Relaxed structures: NaSbO3/Na0.5Ag0.5NbO3 on SrTiO3(001)

Each layer is strained to the substrate's lattice, and an alloy is one ordered cell. In a superlattice, the layers' middles were held while the interfaces relaxed.

A superlattice of the two layers (Ag6Na18Nb11O72Sb13), relaxed in r2SCAN:
120
Lattice="5.524 0 0 0 5.524 0 0 0 46.3733" pbc="T T T"
Nb 5.518 0.026 0.025
Sb 2.753 2.759 0.02
O 3.918 1.174 0.253
O 4.302 3.973 0.324
O 0.329 0.168 1.968
O 2.401 2.74 1.969
Ag 5.495 2.654 1.962
Na 2.804 5.368 1.989
O 4.355 3.977 3.598
O 3.93 1.182 3.827
Nb 2.739 2.645 3.931
Nb 0.051 5.386 3.915
O 1.67 4.427 4.037
O 1.194 1.597 4.26
Ag 5.467 2.782 5.897
O 3.05 2.932 5.877
O 5.284 5.297 5.886
Na 2.787 5.504 5.911
O 1.2 1.562 7.505
Nb 0 0 7.841
O 3.911 1.149 7.843
Nb 2.762 2.762 7.841
O 1.613 4.375 7.839
O 4.324 3.962 8.177
O 0.206 0.266 9.802
O 2.494 2.56 9.802
Ag 0.037 2.723 9.802
Na 2.783 5.502 9.802
O 4.324 3.962 11.426
Nb 0 0 11.762
O 3.911 1.149 11.76
Nb 2.762 2.762 11.762
O 1.613 4.375 11.764
O 1.2 1.562 12.098
Na 2.741 0.022 13.722
Ag 5.487 2.801 13.722
O 3.03 2.964 13.722
O 5.318 5.258 13.722
O 1.199 1.587 15.338
O 1.663 4.423 15.63
O 3.932 1.177 15.724
Nb 2.733 2.656 15.663
Nb 0.027 5.39 15.7
O 4.346 3.97 16.026
O 0.281 0.214 17.64
O 2.45 2.649 17.635
Ag 0.025 2.689 17.635
Na 2.761 5.479 17.616
O 4.33 3.943 19.253
O 3.878 1.114 19.433
Nb 5.485 0.135 19.602
Nb 2.786 2.878 19.579
O 1.593 4.335 19.715
O 1.199 1.53 19.905
Na 2.724 0.189 21.512
O 3.142 2.759 21.54
Ag 0.025 2.881 21.521
O 5.146 5.371 21.551
O 1.181 1.59 23.126
O 1.651 4.399 23.186
Sb 2.778 2.775 23.477
Sb 0.008 5.511 23.475
O 3.932 1.172 23.762
O 4.362 3.945 23.867
O 0.485 0.142 25.384
Na 5.489 2.568 25.397
O 2.277 2.855 25.383
Na 2.804 5.35 25.369
O 3.93 1.177 26.945
O 4.361 3.937 26.95
Sb 0 0.001 27.292
Sb 2.764 2.762 27.292
O 1.168 1.586 27.641
O 1.597 4.349 27.627
Na 2.718 0.186 29.197
O 3.254 2.645 29.199
Na 0.044 2.95 29.2
O 5.033 5.406 29.199
O 1.167 1.585 30.761
O 1.595 4.347 30.761
Sb 0 0 31.106
Sb 2.762 2.762 31.106
O 3.929 1.177 31.451
O 4.357 3.939 31.451
O 0.491 0.118 33.014
Na 5.479 2.575 33.014
O 2.271 2.88 33.014
Na 2.807 5.337 33.014
O 3.929 1.177 34.577
O 4.357 3.939 34.577
Sb 0 0 34.923
Sb 2.762 2.762 34.923
O 1.167 1.585 35.268
O 1.595 4.347 35.268
Na 2.717 0.187 36.831
O 3.253 2.644 36.831
Na 0.045 2.949 36.831
O 5.033 5.406 36.831
O 1.168 1.586 38.394
O 1.595 4.348 38.394
Sb 0.001 0.001 38.738
Sb 2.763 2.763 38.741
O 3.931 1.178 39.087
O 4.358 3.94 39.085
O 0.492 0.121 40.647
Na 5.481 2.577 40.65
O 2.273 2.881 40.649
Na 2.808 5.339 40.653
O 3.926 1.174 42.23
O 4.36 3.935 42.214
Sb 2.762 2.762 42.56
Sb 0.002 5.523 42.551
O 1.168 1.591 42.901
O 1.599 4.35 42.905
Na 2.738 0.151 44.495
O 3.236 2.695 44.474
Na 0.038 2.937 44.473
O 5.122 5.429 44.465
O 1.208 1.547 46.06
O 1.552 4.314 46.168
